Relaxed point defects in WC (P-6m2)

Each is one defect in a periodic cell, named by the atoms that it adds and removes. Nearby atoms may have rearranged, and its site needn't be the most stable one. Unless it was free, the lattice is the bulk crystal's, which may come from another functional.

Pd in place of one W atom (C32PdW31), relaxed in r2SCAN:
64
Lattice="-7.2811 2.5223 -5.6716 1.4562 7.5668 -5.6716 7.2811 -2.5223 -5.6716" pbc="T T T"
W 0.003 5.048 -14.179
W 2.909 5.044 -14.179
W -1.452 7.568 -14.179
C 4.367 4.209 -12.758
C 0.012 6.733 -12.771
C 2.902 6.734 -12.772
C 1.461 4.203 -12.744
W -1.439 2.529 -11.343
W 1.438 2.528 -11.343
W -2.909 5.047 -11.343
W 0.006 5.047 -11.343
W 2.907 5.049 -11.343
W 5.825 5.026 -11.343
W -4.354 7.578 -11.343
W -1.451 7.571 -11.343
C 2.909 1.68 -9.934
C -0.001 1.776 -9.882
C -1.46 4.204 -9.929
C 1.461 4.203 -9.942
C 4.367 4.209 -9.929
C 7.197 4.155 -9.881
C -2.915 6.722 -9.929
C 0.012 6.733 -9.915
C 2.902 6.734 -9.914
C -4.287 9.2 -9.882
W 0 0 -8.523
W 2.908 0.006 -8.508
W -1.458 2.519 -8.508
W 1.459 2.515 -8.508
W 4.368 2.522 -8.507
W -2.913 5.044 -8.508
W 0.003 5.048 -8.507
W 2.909 5.044 -8.507
W -1.452 7.568 -8.507
C 4.37 -0.843 -7.079
C 7.28 -0.746 -7.132
C -2.91 1.686 -7.072
C 0.002 1.669 -7.1
C 2.911 1.68 -7.078
C 5.821 1.681 -7.086
C -4.372 4.202 -7.081
C -1.452 4.199 -7.086
C 1.455 4.206 -7.079
C 4.366 4.2 -7.086
C -0.084 6.678 -7.134
C 2.994 6.678 -7.132
W 0.001 0 -5.672
W 2.911 0.002 -5.672
W -4.373 2.503 -5.672
W -1.455 2.515 -5.672
W 1.458 2.52 -5.672
W -2.911 5.045 -5.672
W -0.016 5.054 -5.672
C 4.37 -0.843 -4.264
C -2.91 1.686 -4.271
C 2.911 1.68 -4.265
C -1.452 4.199 -4.257
C 1.455 4.206 -4.264
C 0.002 1.669 -4.243
W 0 0 -2.82
W 2.908 0.006 -2.835
W -1.458 2.519 -2.835
W 1.459 2.515 -2.835
Pd 0 0 0
